Relaxed surfaces of Zr2Fe3Ir (R-3m)

Miller indices refer to the conventional cell with roughly a = 5.0 Å, c = 12.8 Å. A slab's termination, or an adsorbate's site, needn't be the most stable one. Unless it was free, the lattice is the bulk crystal's, which may come from another functional.

A (01-15) slab (24 Fe, 8 Ir and 16 Zr atoms, net moment 48.3 μB), relaxed in RPBE:
48
Lattice="5.0172 0 0 0 16.8364 0 0 0 23.8619" pbc="T T F"
Fe 2.509 3.206 7.599
Zr 0 7.057 8.429
Zr 2.509 15.637 8.369
Fe 1.312 1.369 8.681
Fe 3.705 1.369 8.681
Ir 2.509 5.445 8.666
Fe 1.196 9.714 8.709
Fe 3.822 9.714 8.709
Ir 0 13.886 8.69
Zr 0 3.99 8.846
Zr 2.509 12.566 8.91
Fe 2.509 7.884 9.707
Fe 0 16.338 9.66
Zr 2.509 3.418 10.603
Zr 0 11.867 10.58
Ir 0 1.862 10.828
Fe 1.235 6.095 10.838
Fe 3.782 6.095 10.838
Ir 2.509 10.331 10.773
Fe 1.278 14.536 10.802
Fe 3.739 14.536 10.802
Zr 2.509 0.334 11.088
Zr 0 8.756 11.084
Fe 0 4.207 11.945
Fe 2.509 12.662 11.916
Zr 2.509 8.114 12.778
Zr 0 16.536 12.773
Fe 1.273 10.775 13.024
Fe 3.744 10.775 13.024
Ir 2.509 15.008 13.034
Fe 1.23 2.333 13.06
Fe 3.787 2.333 13.06
Ir 0 6.539 13.089
Zr 2.509 5.003 13.282
Zr 0 13.452 13.259
Fe 2.509 0.532 14.202
Fe 0 8.986 14.155
Zr 0 4.304 14.952
Zr 2.509 12.88 15.015
Ir 2.509 2.983 15.172
Fe 1.313 7.156 15.152
Fe 3.704 7.156 15.152
Ir 0 11.425 15.196
Fe 1.196 15.501 15.181
Fe 3.821 15.501 15.181
Zr 2.509 9.813 15.433
Zr 0 1.233 15.493
Fe 0 13.664 16.263

A (01-15) slab with CO added as an adsorbate (1 C, 48 Fe, 16 Ir, 1 O and 32 Zr atoms, net moment 95.3 μB), relaxed in RPBE with the first 50 atoms held:
98
Lattice="10.0343 0 0 0 16.8364 0 0 0 23.8619" pbc="T T F"
Fe 2.509 3.206 6.349
Fe 7.526 3.206 6.349
Zr 2.509 15.637 7.119
Zr 7.526 15.637 7.119
Zr 0 7.057 7.179
Zr 5.017 7.057 7.179
Fe 1.312 1.369 7.431
Fe 3.705 1.369 7.431
Fe 6.329 1.369 7.431
Fe 8.722 1.369 7.431
Ir 2.509 5.445 7.416
Ir 7.526 5.445 7.416
Ir 0 13.886 7.44
Ir 5.017 13.886 7.44
Fe 1.196 9.714 7.459
Fe 3.822 9.714 7.459
Fe 6.213 9.714 7.459
Fe 8.839 9.714 7.459
Zr 0 3.99 7.596
Zr 5.017 3.99 7.596
Zr 2.509 12.566 7.66
Zr 7.526 12.566 7.66
Fe 0 16.338 8.41
Fe 5.017 16.338 8.41
Fe 2.509 7.884 8.457
Fe 7.526 7.884 8.457
Zr 0 11.867 9.33
Zr 5.017 11.867 9.33
Zr 2.509 3.418 9.353
Zr 7.526 3.418 9.353
Ir 2.509 10.331 9.523
Ir 7.526 10.331 9.523
Ir 0 1.862 9.578
Ir 5.017 1.862 9.578
Fe 1.235 6.095 9.588
Fe 3.782 6.095 9.588
Fe 6.252 6.095 9.588
Fe 8.799 6.095 9.588
Fe 1.278 14.536 9.552
Fe 3.739 14.536 9.552
Fe 6.296 14.536 9.552
Fe 8.756 14.536 9.552
Zr 2.509 0.334 9.838
Zr 7.526 0.334 9.838
Zr 0 8.756 9.834
Zr 5.017 8.756 9.834
Fe 0 4.207 10.695
Fe 5.017 4.207 10.695
Fe 2.509 12.662 10.666
Fe 7.526 12.662 10.666
Zr 2.507 8.118 11.53
Zr 7.527 8.118 11.53
Zr 5.017 16.53 11.511
Zr 0 16.568 11.574
Fe 1.23 2.341 11.813
Fe 3.788 2.331 11.813
Fe 6.247 2.331 11.813
Fe 8.804 2.341 11.813
Ir 0 6.543 11.839
Ir 5.017 6.537 11.841
Fe 1.268 10.778 11.779
Fe 3.742 10.774 11.774
Fe 6.292 10.774 11.774
Fe 8.766 10.778 11.779
Ir 2.52 15.009 11.766
Ir 7.514 15.009 11.766
Zr 2.51 5.006 12.029
Zr 7.525 5.006 12.029
Zr 5.017 13.443 12.025
Zr 0 13.465 12.003
Fe 0 9 12.918
Fe 5.017 8.983 12.904
Fe 2.491 0.526 12.952
Fe 7.544 0.526 12.952
Zr 0 4.29 13.694
Zr 5.017 4.29 13.679
Zr 2.489 12.88 13.774
Zr 7.545 12.88 13.774
Ir 2.462 2.956 13.925
Ir 7.572 2.956 13.925
Fe 1.315 7.169 13.895
Fe 3.705 7.162 13.905
Fe 6.329 7.162 13.905
Fe 8.719 7.169 13.896
Ir 5.017 11.417 13.95
Fe 1.238 15.466 13.895
Fe 3.817 15.494 13.92
Fe 6.217 15.494 13.92
Fe 8.796 15.466 13.895
Ir 0 11.494 13.962
Zr 5.017 1.221 14.226
Zr 2.504 9.822 14.182
Zr 7.53 9.822 14.182
Zr 0 1.145 14.482
Fe 5.017 13.66 15.01
Fe 0 13.772 15.075
C -0.001 15.75 15.397
O 0 16.738 16.251

A (01-15) slab with CO added as an adsorbate (1 C, 48 Fe, 16 Ir, 1 O and 32 Zr atoms, net moment 95.3 μB), relaxed in RPBE with the first 50 atoms held:
98
Lattice="10.0343 0 0 0 16.8364 0 0 0 23.8619" pbc="T T F"
Fe 2.509 3.206 6.349
Fe 7.526 3.206 6.349
Zr 2.509 15.637 7.119
Zr 7.526 15.637 7.119
Zr 0 7.057 7.179
Zr 5.017 7.057 7.179
Fe 1.312 1.369 7.431
Fe 3.705 1.369 7.431
Fe 6.329 1.369 7.431
Fe 8.722 1.369 7.431
Ir 2.509 5.445 7.416
Ir 7.526 5.445 7.416
Ir 0 13.886 7.44
Ir 5.017 13.886 7.44
Fe 1.196 9.714 7.459
Fe 3.822 9.714 7.459
Fe 6.213 9.714 7.459
Fe 8.839 9.714 7.459
Zr 0 3.99 7.596
Zr 5.017 3.99 7.596
Zr 2.509 12.566 7.66
Zr 7.526 12.566 7.66
Fe 0 16.338 8.41
Fe 5.017 16.338 8.41
Fe 2.509 7.884 8.457
Fe 7.526 7.884 8.457
Zr 0 11.867 9.33
Zr 5.017 11.867 9.33
Zr 2.509 3.418 9.353
Zr 7.526 3.418 9.353
Ir 2.509 10.331 9.523
Ir 7.526 10.331 9.523
Ir 0 1.862 9.578
Ir 5.017 1.862 9.578
Fe 1.235 6.095 9.588
Fe 3.782 6.095 9.588
Fe 6.252 6.095 9.588
Fe 8.799 6.095 9.588
Fe 1.278 14.536 9.552
Fe 3.739 14.536 9.552
Fe 6.296 14.536 9.552
Fe 8.756 14.536 9.552
Zr 2.509 0.334 9.838
Zr 7.526 0.334 9.838
Zr 0 8.756 9.834
Zr 5.017 8.756 9.834
Fe 0 4.207 10.695
Fe 5.017 4.207 10.695
Fe 2.509 12.662 10.666
Fe 7.526 12.662 10.666
Zr 2.499 8.127 11.548
Zr 7.523 8.113 11.527
Zr 5.019 16.54 11.523
Zr 10.031 16.538 11.522
Fe 1.23 2.331 11.806
Fe 3.785 2.336 11.808
Fe 6.244 2.338 11.807
Fe 8.804 2.336 11.811
Ir 5.019 6.545 11.827
Ir 10.033 6.544 11.84
Fe 1.271 10.776 11.779
Fe 3.746 10.774 11.773
Fe 6.297 10.78 11.777
Fe 8.763 10.769 11.782
Ir 2.508 15.013 11.78
Ir 7.525 15.011 11.781
Zr 2.505 5.006 12.019
Zr 7.516 5.004 12.041
Zr 5.019 13.456 12.004
Zr 10.033 13.452 12.005
Fe 0.013 8.975 12.923
Fe 5 8.986 12.893
Fe 2.507 0.526 12.952
Fe 7.525 0.536 12.952
Zr 4.98 4.316 13.717
Zr 10.031 4.286 13.699
Zr 2.508 12.886 13.749
Zr 7.526 12.882 13.753
Ir 2.496 2.946 13.926
Ir 7.506 2.994 13.92
Fe 1.298 7.045 13.924
Fe 3.695 7.097 13.867
Fe 6.269 7.163 13.928
Fe 8.712 7.158 13.903
Ir 4.979 11.412 13.942
Fe 1.19 15.5 13.924
Fe 3.827 15.501 13.923
Fe 6.218 15.502 13.93
Fe 8.832 15.498 13.929
Ir 0.046 11.415 13.95
Zr 5.029 1.233 14.243
Zr 10.017 1.217 14.25
Zr 7.529 9.822 14.173
Zr 2.547 9.794 14.299
Fe 5.032 13.654 14.998
Fe 10.02 13.657 15.003
C 2.935 7.657 15.348
O 2.619 8.46 16.244

A (01-15) slab (48 Fe, 16 Ir and 32 Zr atoms, net moment 96.4 μB), relaxed in RPBE with the first 50 atoms held:
96
Lattice="10.0343 0 0 0 16.8364 0 0 0 23.8619" pbc="T T F"
Fe 2.509 3.206 6.349
Fe 7.526 3.206 6.349
Zr 2.509 15.637 7.119
Zr 7.526 15.637 7.119
Zr 0 7.057 7.179
Zr 5.017 7.057 7.179
Fe 1.312 1.369 7.431
Fe 3.705 1.369 7.431
Fe 6.329 1.369 7.431
Fe 8.722 1.369 7.431
Ir 2.509 5.445 7.416
Ir 7.526 5.445 7.416
Ir 0 13.886 7.44
Ir 5.017 13.886 7.44
Fe 1.196 9.714 7.459
Fe 3.822 9.714 7.459
Fe 6.213 9.714 7.459
Fe 8.839 9.714 7.459
Zr 0 3.99 7.596
Zr 5.017 3.99 7.596
Zr 2.509 12.566 7.66
Zr 7.526 12.566 7.66
Fe 0 16.338 8.41
Fe 5.017 16.338 8.41
Fe 2.509 7.884 8.457
Fe 7.526 7.884 8.457
Zr 0 11.867 9.33
Zr 5.017 11.867 9.33
Zr 2.509 3.418 9.353
Zr 7.526 3.418 9.353
Ir 2.509 10.331 9.523
Ir 7.526 10.331 9.523
Ir 0 1.862 9.578
Ir 5.017 1.862 9.578
Fe 1.235 6.095 9.588
Fe 3.782 6.095 9.588
Fe 6.252 6.095 9.588
Fe 8.799 6.095 9.588
Fe 1.278 14.536 9.552
Fe 3.739 14.536 9.552
Fe 6.296 14.536 9.552
Fe 8.756 14.536 9.552
Zr 2.509 0.334 9.838
Zr 7.526 0.334 9.838
Zr 0 8.756 9.834
Zr 5.017 8.756 9.834
Fe 0 4.207 10.695
Fe 5.017 4.207 10.695
Fe 2.509 12.662 10.666
Fe 7.526 12.662 10.666
Zr 2.509 8.116 11.528
Zr 7.525 8.116 11.528
Zr 0 16.538 11.524
Zr 5.017 16.537 11.523
Fe 1.231 2.335 11.809
Fe 3.787 2.335 11.81
Fe 6.247 2.335 11.81
Fe 8.804 2.335 11.81
Ir 0 6.541 11.838
Ir 5.017 6.54 11.84
Fe 1.273 10.776 11.775
Fe 3.744 10.776 11.775
Fe 6.29 10.776 11.775
Fe 8.761 10.776 11.775
Ir 2.508 15.011 11.782
Ir 7.526 15.011 11.782
Zr 2.509 5.004 12.03
Zr 7.526 5.004 12.03
Zr 0 13.454 12.008
Zr 5.017 13.454 12.008
Fe 0 8.988 12.905
Fe 5.017 8.986 12.907
Fe 2.508 0.534 12.954
Fe 7.527 0.534 12.954
Zr 0 4.305 13.701
Zr 5.017 4.302 13.699
Zr 2.508 12.882 13.763
Zr 7.526 12.882 13.763
Ir 2.507 2.986 13.924
Ir 7.527 2.986 13.924
Fe 1.311 7.159 13.901
Fe 3.703 7.16 13.901
Fe 6.332 7.16 13.901
Fe 8.723 7.159 13.901
Ir 0 11.43 13.948
Ir 5.017 11.429 13.947
Fe 1.197 15.502 13.93
Fe 3.82 15.501 13.93
Fe 6.214 15.501 13.93
Fe 8.838 15.501 13.93
Zr 0 1.231 14.245
Zr 5.017 1.229 14.245
Zr 2.508 9.817 14.181
Zr 7.526 9.817 14.181
Fe 0 13.669 15.013
Fe 5.017 13.669 15.012
